Relaxed structures from a DFT study of these cases:
- N on O's site with added F near the interface of amorphous Al2O3 on amorphous InGaZnO4
- N on O's site near the interface of amorphous Al2O3 on amorphous InGaZnO4

They can include metastable forms and reference structures, such as a clean host or a free molecule. Learned potentials proposed many of the starting structures, and made any amorphous part.

A periodic cell (Al52FGa20In20NO157Zn20, charge -1, net moment 1 μB), relaxed in HSE06:
271
Lattice="11 0 0 0 11 0 0 0 25.6374" pbc="T T T"
O 7.587 9.46 0.239
O 0.272 9.902 0.248
Ga 8.32 3.753 0.314
In 2.594 3.948 0.494
Zn 6.907 0.223 0.636
Zn 3.565 0.526 0.657
O 5.718 7.198 0.726
Ga 5.697 5.306 1.091
O 8.98 5.326 1.113
In 3.575 7.499 1.096
In 9.412 9.06 1.072
O 5.847 3.217 1.188
In 10.95 6.121 1.161
O 1.379 7.697 1.151
O 3.843 5.382 1.31
O 3.075 2.199 1.622
O 9.107 2.677 1.612
Zn 0.015 2.877 1.63
O 3.354 9.79 1.579
O 0.413 0.947 1.738
Zn 1.477 9.632 1.835
O 0.928 4.475 2.2
O 5.82 0.277 2.313
O 8.828 10.554 2.492
Ga 5.83 2.092 2.575
O 9.677 7.527 2.556
O 6.374 5.542 2.888
Zn 8.444 5.803 2.97
Ga 10.392 0.274 3.095
O 4.261 7.675 3.115
Ga 2.865 2.002 3.416
Zn 8.865 2.839 3.515
O 0.433 9.709 3.507
In 4.292 9.85 3.455
O 7.182 2.028 3.824
O 1.091 6.699 3.783
O 4.614 2.638 3.89
Zn 4.989 4.646 3.989
Ga 1.369 4.845 3.987
Ga 10.778 7.968 3.982
O 2.935 0.323 4.083
In 7.396 10.888 4.134
O 1.652 2.967 4.342
O 9.301 4.526 4.27
In 6.002 7.301 4.308
Zn 2.901 7.101 4.379
O 6.053 9.356 4.374
O 10.118 1.437 4.489
O 3.216 5.142 4.611
O 7.887 6.859 5.01
Zn 1.654 10.212 5.029
O 2.996 8.845 5.188
Ga 5.69 2.369 5.529
O 6.153 4.178 5.546
O 8.761 10.035 5.485
Zn 0.149 2.881 5.662
O 10.636 8.083 5.787
O 6.556 0.835 5.941
O 0.851 4.827 5.895
In 8.239 4.956 5.961
O 5.019 6.832 6.135
In 2.789 3.98 6.407
In 9.757 0.506 6.499
O 4.142 2.289 6.623
In 8.647 8.196 6.566
Zn 0.262 6.453 6.717
O 0.77 10.695 6.675
O 9.729 2.579 7.035
In 3.877 8.316 7.008
Zn 2.762 0.854 7.25
O 1.506 2.459 7.186
Zn 5.62 5.366 7.358
O 9.378 6.251 7.36
O 4.181 10.371 7.44
O 1.719 7.568 7.58
O 7.028 8.755 7.746
In 6.338 10.781 7.688
O 7.416 4.378 7.787
Ga 0.761 9.191 7.779
O 8.421 0.388 8.144
O 3.988 4.467 8.051
In 8.088 2.514 8.524
Ga 4.419 2.66 8.593
O 10.095 8.996 8.608
O 6.086 1.853 8.69
In 0.229 2.977 8.779
Zn 8.548 5.45 9
O 4.211 8.263 9.092
O 1.951 9.699 9.121
O 3.34 1.157 9.193
O 5.896 6.082 9.257
O 10.942 1.07 9.495
Ga 3.889 10.143 9.451
O 9.445 3.769 9.645
Zn 2.196 7.614 9.555
In 6.319 8.11 9.61
O 5.834 10.304 9.787
O 1.621 3.924 9.975
In 9.372 10.897 9.981
Zn 1.598 0.36 10.134
Ga 9.901 7.894 10.123
Ga 4.614 5.264 10.246
O 8.274 6.97 10.204
O 4.478 3.425 10.385
O 0.426 6.954 10.425
Zn 6.183 1.146 10.572
O 8.111 1.496 10.589
O 3.167 6.425 10.777
Ga 2.813 3.007 11.132
O 9.265 9.283 11.245
N 3.394 9.837 11.475
F 0.68 10.067 11.478
In 1.098 5.289 11.561
O 2.135 1.425 11.665
In 9.185 2.83 11.745
O 5.398 5.806 12.014
Zn 7.535 6.247 11.97
Ga 4.269 7.299 12.037
O 5.757 8.431 12.013
O 5.305 1.267 12.252
O 10.955 3.627 12.291
O 8.127 4.514 12.418
O 2.772 4.238 12.492
Zn 4.932 10.395 12.509
Ga 1.956 9.284 12.701
O 10.108 1.071 12.809
Ga 0.927 1.262 13.003
Ga 9.665 8.965 13.029
O 8.221 7.725 13.242
O 0.416 8.29 13.322
Zn 4.344 4.678 13.393
O 3.187 7.832 13.396
O 0.544 5.617 13.593
Ga 5.991 2.03 13.716
O 7.825 2.194 13.805
Ga 6.626 8.443 13.761
O 1.65 10.723 13.849
O 5.902 3.822 14.061
Al 0.097 3.981 14.084
Al 7.779 4.067 14.085
O 6.255 10.219 14.065
O 0.999 2.461 14.36
Al 0.596 7.018 14.554
O 9.492 9.949 14.562
In 9.357 1.095 14.802
O 9.46 3.83 14.858
O 7.458 5.592 15.046
O 4.103 5.741 15.169
Al 3.592 7.546 15.201
O 5.702 7.628 15.204
O 5.362 1.467 15.411
O 3.251 9.323 15.514
O 1.968 6.808 15.592
O 10.194 7.259 15.576
Al 1.89 10.452 15.553
Al 6.274 10.968 15.67
O 3.096 3.423 15.835
Al 5.793 5.742 15.788
O 0.704 4.28 16.026
Al 2.441 5.088 16.046
Al 8.627 6.525 16.05
Al 9.835 8.99 16.018
Al 1.437 2.516 16.107
O 7.895 0.357 16.232
O 2.236 0.949 16.349
Al 4.617 2.787 16.439
O 8.188 8.281 16.356
O 0.477 9.689 16.377
O 10.533 1.902 16.491
Al 9.82 3.605 16.675
O 5.714 4.175 16.777
O 5.625 9.792 16.784
Al 6.519 8.236 16.987
Al 3.977 9.357 17.139
O 8.061 2.877 17.235
O 8.956 5.188 17.187
O 4.016 7.613 17.248
O 6.683 6.413 17.349
Al 7.276 4.415 17.605
Al 7.924 1.221 17.779
O 2.511 5.288 17.814
O 4.29 1.976 17.953
O 2.782 10.203 17.974
O 1.556 2.612 18.06
Al 1.014 9.623 18.123
Al 2.649 1.058 18.211
Al 2.81 6.934 18.373
O 10.332 3.547 18.493
O 1.389 7.952 18.513
O 6.491 0.612 18.609
O 10.228 9.136 18.611
Al 10.89 1.825 18.668
Al 1.194 4.345 18.655
O 6.79 8.524 18.729
O 9.31 0.851 18.797
O 0.853 0.255 18.857
O 0.142 5.761 18.936
Al 9.47 5.08 19.219
Al 7.231 6.825 19.175
O 7.482 4.798 19.323
O 8.974 6.864 19.323
Al 10.729 7.466 19.279
Al 5.124 1.576 19.501
Al 6.345 10.059 19.673
Al 9.446 10.316 19.683
O 4.661 9.361 19.843
O 3.362 0.966 19.953
O 3.48 6.763 19.982
O 1.929 4.255 20.346
O 5.966 6.433 20.36
O 0.458 1.956 20.465
O 5.991 2.883 20.461
O 7.934 10.097 20.494
Al 0.946 0.225 20.746
Al 6.162 4.684 20.81
Al 4.891 7.836 20.831
O 5.658 0.442 20.879
O 2.045 9.782 20.871
Al 3.747 10.481 20.915
O 9.763 4.734 20.95
O 0.123 7.512 21.009
Al 2.96 5.515 21.088
O 10.394 10.437 21.119
Al 1.328 3.027 21.487
O 4.386 4.626 21.686
Al 6.61 1.717 21.82
Al 0.044 5.812 21.808
Al 1.676 8.185 21.803
O 6.213 8.64 21.801
O 3.568 8.194 22.075
O 1.796 6.271 22.169
Al 7.582 9.608 22.159
O 8.274 2.373 22.256
O 7.197 4.89 22.327
Al 8.884 4.223 22.411
O 2.703 2.476 22.528
O 1.001 0.485 22.551
O 0.427 3.979 22.636
O 3.892 10.94 22.732
Al 4.157 3.393 22.934
Al 10.602 10.248 22.896
O 7.025 0.128 23.038
O 9.071 9.087 23.011
O 5.632 2.443 23.135
O 9.78 5.961 23.089
Al 2.489 0.85 23.299
O 0.767 8.869 23.297
Al 6.591 5.776 23.747
O 5.037 6.453 23.736
Al 4.156 7.923 23.682
Al 5.369 10.815 23.72
Al 9.275 7.476 23.781
Al 8.683 1.707 23.866
O 9.995 0.535 24.196
O 9.321 3.549 24.217
Al 0.111 3.908 24.33
O 7.599 7.159 24.259
O 5.315 9.156 24.365
O 4.073 3.486 24.698
O 2.819 8.027 24.802
O 2.154 0.515 24.956
Al 5.727 2.656 25.028
Al 1.043 8.388 25.03
O 6.708 4.61 25.128
O 5.201 0.825 25.198
O 7.51 1.963 25.19
O 0.999 5.111 25.233
O 10.274 7.655 25.243
Al 6.544 8.213 25.23
O 0.591 2.554 25.341
Al 0.449 0.73 25.499

A periodic cell (Al52FGa20In20NO157Zn20, charge -2), relaxed in HSE06:
271
Lattice="11 0 0 0 11 0 0 0 25.6374" pbc="T T T"
O 0.275 9.901 0.244
Ga 8.304 3.756 0.295
O 7.598 9.471 0.255
Zn 6.849 0.228 0.545
In 2.594 3.946 0.491
Zn 3.632 0.512 0.656
O 5.72 7.192 0.696
Ga 5.699 5.303 1.097
O 8.983 5.331 1.07
In 10.958 6.115 1.149
In 3.58 7.506 1.09
O 1.382 7.69 1.131
In 9.421 9.065 1.112
O 5.881 3.226 1.178
O 3.842 5.391 1.303
O 3.364 9.732 1.521
O 3.081 2.201 1.588
O 9.076 2.674 1.582
Zn 10.986 2.854 1.628
O 0.422 0.935 1.723
Zn 1.499 9.63 1.826
O 5.597 0.32 2.073
O 0.912 4.448 2.19
Ga 5.84 2.057 2.548
O 9.726 7.496 2.556
O 8.896 10.46 2.638
O 6.392 5.561 2.886
Zn 8.455 5.779 2.932
Ga 10.461 0.265 3.13
O 4.342 7.714 3.115
In 4.428 9.887 3.344
Ga 2.916 1.976 3.383
Zn 8.833 2.792 3.499
O 0.508 9.691 3.523
O 1.173 6.682 3.744
O 7.174 1.873 3.798
O 4.651 2.622 3.874
O 3.003 0.276 4.001
Zn 5.033 4.647 4.026
Ga 1.387 4.813 3.964
Ga 10.854 7.936 3.97
O 9.222 4.503 4.229
O 1.717 2.923 4.337
In 6.088 7.36 4.304
O 6.21 9.432 4.275
O 10.098 1.489 4.41
Zn 2.976 7.094 4.376
In 7.659 10.894 4.429
O 3.234 5.128 4.585
O 7.951 6.913 5.04
Zn 1.764 10.184 5.016
O 3.096 8.817 5.23
Ga 5.699 2.303 5.535
O 6.196 4.101 5.525
Zn 0.1 2.708 5.626
O 0.791 4.729 5.813
O 10.729 8.021 5.773
O 8.956 10.115 5.834
In 8.213 4.974 5.936
O 6.631 0.84 6.082
O 5.123 6.794 6.107
In 2.754 3.862 6.306
O 4.123 2.191 6.57
Zn 0.29 6.352 6.675
In 8.757 8.175 6.672
O 0.971 10.614 6.732
In 3.997 8.271 7.012
O 1.45 2.395 7.135
O 9.72 2.431 7.138
In 9.953 0.319 7.193
Zn 2.778 0.779 7.313
O 9.415 6.185 7.346
Zn 5.618 5.345 7.411
O 1.811 7.404 7.544
O 4.204 10.315 7.613
Ga 0.891 9.021 7.704
O 7.425 4.372 7.775
O 7.032 8.725 7.758
In 6.352 10.766 7.837
O 3.949 4.441 7.911
O 10.178 8.869 8.436
In 8.029 2.502 8.542
Ga 4.369 2.708 8.546
O 8.356 0.332 8.553
O 6.02 1.859 8.697
In 0.233 2.946 8.761
Zn 8.543 5.463 8.996
O 4.312 8.06 9.061
O 1.996 9.554 9.138
O 3.202 1.362 9.194
O 10.894 0.916 9.306
O 5.956 5.981 9.336
Zn 2.161 7.431 9.516
O 9.443 3.776 9.63
In 6.409 8.05 9.632
Ga 3.903 9.832 9.595
O 5.789 10.271 9.904
Zn 1.621 0.293 10.018
O 1.572 3.915 9.961
Ga 9.931 7.969 10.072
O 8.315 7.01 10.183
O 4.484 3.458 10.358
Ga 4.637 5.295 10.39
O 0.39 6.939 10.425
In 9.374 0.211 10.558
Zn 6.038 1.22 10.572
O 7.939 1.736 10.73
O 3.095 6.355 10.799
Ga 2.809 2.944 11.031
O 9.291 9.29 11.275
F 0.711 10.066 11.435
N 3.516 9.403 11.499
O 2.031 1.401 11.567
In 1.17 5.293 11.577
In 9.088 3.129 11.694
Ga 4.185 7.573 11.945
Zn 7.385 6.421 11.988
O 6.03 8.293 12.011
O 5.265 5.913 12.079
O 5.207 1.234 12.283
O 10.897 3.686 12.308
Zn 4.932 10.338 12.447
O 2.753 4.099 12.48
O 8.033 4.701 12.467
O 10.047 1.027 12.556
Ga 1.999 9.255 12.662
Ga 0.876 1.212 12.92
Ga 9.695 8.918 13.055
O 0.442 8.289 13.315
Zn 4.272 4.753 13.378
O 8.299 7.712 13.391
O 3.143 7.726 13.476
O 0.639 5.603 13.627
Ga 5.95 2.048 13.692
O 7.805 2.245 13.786
Ga 6.668 8.443 13.804
O 1.64 10.715 13.8
O 5.847 3.834 14.037
Al 0.065 3.997 14.09
Al 7.707 4.118 14.097
O 6.253 10.217 14.054
O 0.786 2.35 14.345
O 9.538 10.012 14.543
Al 0.646 7.032 14.552
In 9.344 1.141 14.74
O 9.415 3.883 14.852
O 7.407 5.599 15.096
O 4.068 5.733 15.214
Al 3.564 7.54 15.222
O 5.704 7.637 15.241
O 5.346 1.48 15.397
O 10.214 7.287 15.548
O 3.24 9.338 15.516
Al 1.874 10.453 15.508
O 1.943 6.816 15.68
Al 6.257 10.982 15.65
O 3.045 3.399 15.793
Al 5.749 5.772 15.827
O 0.679 4.256 15.985
Al 2.42 5.078 16.041
Al 8.65 6.543 15.99
Al 9.838 9.015 15.999
Al 1.377 2.496 16.081
O 7.882 0.394 16.195
O 2.194 0.944 16.326
O 8.192 8.288 16.345
Al 4.586 2.801 16.409
O 0.478 9.697 16.366
O 10.476 1.916 16.5
Al 9.776 3.625 16.671
O 5.68 4.185 16.785
O 5.619 9.81 16.778
Al 6.513 8.246 16.978
Al 3.969 9.375 17.134
O 8.036 2.917 17.227
O 8.948 5.231 17.178
O 4.003 7.63 17.252
O 6.638 6.424 17.389
Al 7.252 4.463 17.593
Al 7.912 1.25 17.748
O 2.495 5.27 17.813
O 4.262 1.986 17.926
O 1.526 2.616 18.039
O 2.777 10.222 17.978
Al 1.011 9.637 18.11
Al 2.628 1.072 18.19
Al 2.785 6.932 18.348
O 10.314 3.569 18.484
O 1.377 7.966 18.509
O 6.48 0.638 18.581
O 10.22 9.153 18.599
Al 10.865 1.839 18.651
Al 1.173 4.346 18.657
O 6.791 8.552 18.717
O 0.832 0.267 18.844
O 9.287 0.872 18.784
O 0.133 5.777 18.928
Al 9.455 5.104 19.213
Al 7.223 6.851 19.172
O 7.482 4.82 19.319
O 8.966 6.888 19.332
Al 10.72 7.484 19.272
Al 5.112 1.599 19.473
Al 6.337 10.086 19.654
Al 9.439 10.336 19.666
O 4.654 9.38 19.825
O 3.344 0.989 19.935
O 3.467 6.774 19.958
O 1.917 4.259 20.338
O 5.985 2.907 20.426
O 5.96 6.457 20.358
O 0.445 1.971 20.452
O 7.928 10.114 20.474
Al 0.934 0.24 20.732
Al 6.157 4.704 20.796
Al 4.878 7.854 20.816
O 2.028 9.79 20.847
O 5.653 0.469 20.851
O 9.764 4.748 20.941
Al 3.723 10.496 20.881
O 0.116 7.527 21.002
Al 2.951 5.527 21.066
O 10.382 10.458 21.11
Al 1.322 3.031 21.482
O 4.376 4.64 21.657
Al 6.608 1.744 21.79
Al 0.038 5.825 21.8
Al 1.669 8.196 21.792
O 6.198 8.673 21.786
O 3.558 8.204 22.059
Al 7.585 9.62 22.136
O 8.278 2.385 22.229
O 1.789 6.28 22.152
O 7.199 4.908 22.308
Al 8.882 4.234 22.399
O 1.006 0.498 22.536
O 2.703 2.487 22.521
O 0.422 3.986 22.629
O 3.878 10.939 22.688
Al 4.152 3.42 22.917
Al 10.599 10.26 22.886
O 7.024 0.14 23.002
O 9.066 9.095 22.994
O 5.643 2.498 23.093
O 9.777 5.976 23.081
Al 2.494 0.858 23.294
O 0.763 8.88 23.287
Al 6.589 5.788 23.731
O 5.033 6.454 23.692
Al 4.153 7.923 23.667
Al 5.363 10.804 23.654
Al 8.689 1.717 23.841
Al 9.274 7.49 23.778
O 9.995 0.539 24.175
O 9.317 3.553 24.195
O 7.594 7.174 24.244
Al 0.108 3.902 24.324
O 5.32 9.161 24.349
O 4.075 3.512 24.68
O 2.814 8.016 24.778
O 2.175 0.514 24.952
Al 5.729 2.679 24.991
Al 1.042 8.391 25.022
O 5.182 0.854 25.084
O 7.501 1.964 25.15
O 6.703 4.615 25.101
O 1.002 5.104 25.221
O 10.267 7.668 25.24
Al 6.553 8.228 25.227
O 0.581 2.546 25.329
Al 0.469 0.725 25.496

A periodic cell (Al52FGa20In20NO157Zn20, charge -2), relaxed in HSE06:
271
Lattice="11 0 0 0 11 0 0 0 25.6374" pbc="T T T"
Ga 8.334 3.716 0.219
O 0.251 9.875 0.234
O 7.581 9.441 0.268
In 2.57 3.911 0.494
Zn 6.81 0.182 0.603
Zn 3.576 0.489 0.634
O 5.707 7.169 0.722
O 8.967 5.303 1.037
Ga 5.673 5.252 1.055
In 10.939 6.086 1.1
In 3.544 7.473 1.105
O 1.367 7.672 1.131
In 9.411 9.047 1.108
O 5.808 3.158 1.176
O 3.822 5.355 1.305
O 3.337 9.738 1.525
O 3.037 2.163 1.594
O 9.026 2.65 1.566
Zn 10.942 2.824 1.635
O 0.343 0.894 1.71
Zn 1.472 9.631 1.822
O 5.622 0.254 2.17
O 0.859 4.435 2.199
O 9.752 7.461 2.492
Ga 5.783 2.026 2.566
O 8.823 10.393 2.7
O 6.364 5.489 2.828
Zn 8.472 5.744 2.881
Ga 10.402 0.218 3.137
O 4.294 7.717 3.102
Ga 2.862 1.96 3.391
In 4.339 9.881 3.38
Zn 8.784 2.779 3.469
O 0.493 9.675 3.519
O 1.235 6.692 3.777
O 7.105 1.894 3.851
O 4.601 2.604 3.892
Ga 10.869 7.899 3.908
O 2.922 0.273 4.026
Zn 4.952 4.64 3.969
Ga 1.331 4.824 3.972
In 6.106 7.316 4.063
O 9.194 4.483 4.209
O 1.677 2.925 4.339
O 10.043 1.496 4.354
O 6.053 9.434 4.54
In 7.59 10.921 4.515
O 3.188 5.11 4.607
Zn 3.019 7.088 4.55
O 7.958 6.936 4.825
Zn 1.719 10.146 5.078
O 3.168 8.871 5.256
Ga 5.741 2.364 5.528
O 6.152 4.18 5.473
Zn 0.052 2.606 5.616
O 10.621 7.952 5.677
O 0.699 4.681 5.826
In 8.135 5.023 5.855
O 5.185 6.792 5.907
O 8.924 10.175 5.885
O 6.689 0.957 6.197
In 2.677 3.822 6.267
In 8.683 8.205 6.481
O 4.208 2.382 6.633
In 4.764 8.711 6.606
Zn 0.134 6.321 6.652
O 0.872 10.472 6.751
O 1.456 2.292 7.096
O 9.756 2.31 7.183
Zn 5.567 5.378 7.275
O 9.215 6.287 7.271
In 9.965 0.166 7.407
Zn 2.677 0.699 7.53
O 6.871 8.797 7.503
O 1.545 7.231 7.64
O 4.322 10.527 7.59
O 7.384 4.369 7.708
O 3.79 4.682 7.901
Ga 0.967 8.938 7.894
In 6.363 10.957 8.03
In 8.085 2.548 8.5
Ga 4.393 2.854 8.482
O 10.205 8.966 8.54
O 4.296 7.973 8.571
O 8.335 0.344 8.728
In 0.265 2.958 8.719
Zn 2.931 6.484 8.707
O 6.04 1.971 8.787
Zn 8.454 5.563 8.943
O 2.121 9.975 8.914
O 3.122 1.744 9.254
O 5.968 5.963 9.276
O 10.857 1.003 9.448
In 6.406 8.005 9.413
O 9.478 3.932 9.497
Ga 3.83 9.537 9.492
O 1.566 4.033 9.877
O 5.745 9.97 9.876
Zn 1.597 0.352 10.136
O 8.216 7.126 10.158
Ga 9.901 8.051 10.172
O 4.65 3.508 10.357
Ga 4.797 5.316 10.536
O 3.239 6.369 10.637
O 0.112 6.843 10.634
In 9.332 0.33 10.751
Zn 6.019 2.027 10.755
O 7.992 1.991 10.77
Ga 2.795 2.968 10.865
F 0.739 9.964 11.341
N 3.499 9.316 11.384
O 9.246 9.368 11.39
In 9.184 3.453 11.545
In 1.237 5.402 11.55
O 2.054 1.466 11.608
Zn 5.165 10.283 11.942
Ga 4.208 7.597 11.98
Zn 7.426 6.572 12.066
O 5.341 5.993 12.167
O 5.978 8.423 12.216
O 5.351 1.156 12.273
O 10.971 3.733 12.301
O 2.859 4.175 12.298
O 7.989 4.778 12.482
Ga 2.017 9.231 12.609
O 10.107 0.983 12.674
Ga 0.926 1.249 12.977
Ga 9.71 8.933 13.146
O 0.462 8.308 13.345
Zn 4.284 4.699 13.417
O 3.121 7.721 13.472
O 8.298 7.73 13.485
O 0.798 5.596 13.677
Ga 6.01 1.9 13.779
O 1.696 10.708 13.761
O 7.836 2.238 13.919
Ga 6.692 8.564 13.935
O 5.841 3.728 13.965
Al 0.099 4.035 14.093
Al 7.692 4.093 14.098
O 6.488 10.341 14.193
O 0.884 2.434 14.349
Al 0.698 7.052 14.57
O 9.575 9.98 14.661
In 9.339 1.079 14.792
O 9.447 3.999 14.84
O 7.369 5.569 15.123
O 4.085 5.742 15.201
Al 3.588 7.556 15.22
O 5.706 7.668 15.309
O 5.378 1.47 15.498
O 3.295 9.35 15.515
Al 1.92 10.452 15.475
O 10.259 7.276 15.569
O 1.978 6.851 15.728
Al 6.335 0.003 15.788
O 3.061 3.421 15.81
Al 5.739 5.81 15.88
Al 8.685 6.519 15.923
Al 1.396 2.51 16.096
O 0.69 4.275 16.053
Al 2.425 5.099 16.056
Al 9.88 8.987 16.128
O 7.956 0.385 16.332
O 2.206 0.943 16.322
Al 4.597 2.816 16.434
O 8.21 8.233 16.378
O 0.559 9.674 16.36
O 10.492 1.94 16.476
Al 9.804 3.662 16.66
O 5.68 4.198 16.794
O 5.654 9.811 16.861
Al 6.54 8.238 17.023
Al 3.997 9.376 17.137
O 8.955 5.259 17.186
O 8.054 2.952 17.251
O 4.017 7.637 17.284
O 6.606 6.42 17.447
Al 7.26 4.5 17.592
Al 7.942 1.306 17.819
O 2.518 5.277 17.832
O 4.257 2.005 17.951
O 2.822 10.229 17.998
O 1.54 2.605 18.053
Al 1.063 9.642 18.091
Al 2.646 1.07 18.191
Al 2.798 6.94 18.363
O 10.332 3.572 18.487
O 1.389 7.977 18.535
O 10.2 9.15 18.497
O 6.491 0.673 18.62
Al 1.181 4.35 18.644
Al 10.888 1.848 18.67
O 0.845 0.254 18.843
O 9.313 0.898 18.839
O 6.823 8.558 18.761
O 0.143 5.777 18.937
Al 9.464 5.101 19.224
Al 7.243 6.853 19.198
O 7.485 4.838 19.333
Al 10.73 7.483 19.261
O 8.984 6.891 19.368
Al 5.104 1.604 19.485
Al 9.453 10.318 19.64
Al 6.361 10.106 19.669
O 4.688 9.401 19.87
O 3.373 0.976 19.954
O 3.486 6.78 19.975
O 1.924 4.253 20.335
O 5.959 2.955 20.401
O 5.985 6.487 20.404
O 0.46 1.953 20.46
O 7.952 10.109 20.488
Al 0.939 0.222 20.729
Al 6.163 4.737 20.801
Al 4.892 7.868 20.846
O 5.716 0.507 20.904
O 9.76 4.71 20.946
O 2.04 9.778 20.85
Al 3.713 10.481 20.903
O 0.13 7.531 20.987
Al 2.955 5.521 21.065
O 10.405 10.399 21.08
Al 1.322 3.032 21.48
Al 6.582 1.859 21.73
O 4.376 4.641 21.679
Al 0.035 5.819 21.782
Al 1.678 8.176 21.789
O 6.19 8.704 21.848
O 1.79 6.272 22.145
O 3.564 8.199 22.078
Al 7.619 9.589 22.14
O 8.25 2.336 22.245
O 7.198 4.873 22.317
Al 8.896 4.202 22.433
O 0.999 0.467 22.532
O 2.697 2.466 22.515
O 0.427 3.977 22.63
O 3.89 10.931 22.701
Al 4.136 3.406 22.925
Al 10.616 10.21 22.865
O 9.782 5.994 23.04
O 9.089 9.05 22.975
O 7.129 0.086 23.124
O 5.623 2.463 23.096
Al 2.484 0.84 23.291
O 0.783 8.856 23.285
Al 6.59 5.755 23.74
O 5.042 6.446 23.718
Al 4.151 7.908 23.686
Al 5.382 10.778 23.66
Al 8.453 1.366 23.755
Al 9.27 7.463 23.777
O 9.946 0.454 24.142
O 9.301 3.661 24.193
Al 0.08 3.875 24.318
O 7.593 7.142 24.259
O 5.309 9.145 24.374
O 4.054 3.474 24.685
O 2.809 7.991 24.791
O 2.131 0.5 24.942
Al 5.709 2.64 25.008
Al 1.036 8.368 25.021
O 5.169 0.811 25.108
O 7.479 1.918 25.142
O 6.666 4.568 25.105
O 1.011 5.064 25.211
O 10.268 7.645 25.226
Al 6.538 8.192 25.235
O 0.525 2.514 25.329
Al 0.412 0.7 25.478
